Relaxed crystal structures

Ag2HgGeSe3S (Cm), relaxed in r2SCAN+rVV10:
{"group": "Cm", "cell": {"a": 8.222, "b": 8.218, "c": 7.162, "beta": 124.41}, "sites": [["Ag", "4b", 0, 0.2248, 0], ["Hg", "2a", 0.5645, 0, 0.491], ["Ge", "2a", 1.0341, 0, 0.4804], ["Se", "2a", 0.6822, 0, 0.2178], ["Se", "4b", 0.1244, 0.2282, 0.7251], ["S", "2a", 0.1595, 0, 0.2761]]}

Hg3SeS2 (Cc), relaxed in r2SCAN+rVV10:
{"group": "Cc", "cell": {"a": 7.319, "b": 12.686, "c": 7.314, "beta": 109.46}, "sites": [["Hg", "4a", 0, 0.0821, 0], ["Hg", "4a", 0.0131, 0.2441, 0.5035], ["Hg", "4a", 0.0138, 0.4093, 0.0145], ["Se", "4a", 0.3844, 0.0843, 0.1299], ["S", "4a", 0.3835, 0.2535, 0.632], ["S", "4a", 0.3836, 0.4171, 0.1302]]}

Ag2HgGeSeS3 (P1), relaxed in r2SCAN+rVV10:
{"group": "P1", "cell": {"a": 5.706, "b": 5.948, "c": 6.808, "alpha": 64.8, "beta": 64.91, "gamma": 89.85}, "sites": [["Ag", "1a", 0, 0, 0], ["Ag", "1a", 0.5785, 0.2579, 0.572], ["Hg", "1a", 0.1528, 0.7364, 0.49], ["Ge", "1a", 0.4496, 0.5022, 0.0155], ["Se", "1a", 0.0561, 0.1775, 0.2789], ["S", "1a", 0.5687, 0.6358, 0.2275], ["S", "1a", 0.3389, 0.8146, 0.765], ["S", "1a", 0.7722, 0.3581, 0.8042]]}
